Relaxed structures from a DFT study of the gas-phase ligand exchange Ir(CH2CHCH2)(CO)3 + Al(CH3)3 → Ir(CH3)(CO)3 + Al(CH2CHCH2)(CH3)2

They can include metastable forms and fragments. Learned potentials proposed many of the starting structures.

The reactants' complex (1 Al, 9 C, 14 H, 1 Ir and 3 O atoms, singlet), relaxed in ωB97X-D3(BJ):
28
pbc="F F F"
Ir 0.09 -0.432 1.48
C -1.357 -1.958 0.841
H -2.307 -1.618 0.42
H -1.441 -2.727 1.614
C -0.213 -1.957 -0.016
H -0.278 -1.628 -1.053
C 1.046 -2.211 0.611
H 1.949 -2.065 0.013
H 1.113 -2.996 1.37
C 0.193 -1.153 3.338
O 0.253 -1.542 4.403
C -1.222 0.968 1.659
O -2.043 1.744 1.795
C 1.672 0.665 1.39
O 2.645 1.254 1.363
Al 0.004 0.936 -1.041
C -1.814 0.506 -1.703
H -1.971 -0.53 -2.049
H -2.61 0.734 -0.973
H -2.012 1.154 -2.577
C 1.55 0.155 -2.002
H 2.498 0.246 -1.445
H 1.691 0.733 -2.935
H 1.449 -0.9 -2.31
C 0.243 2.845 -0.583
H 0.212 3.405 -1.537
H -0.553 3.277 0.046
H 1.211 3.094 -0.117
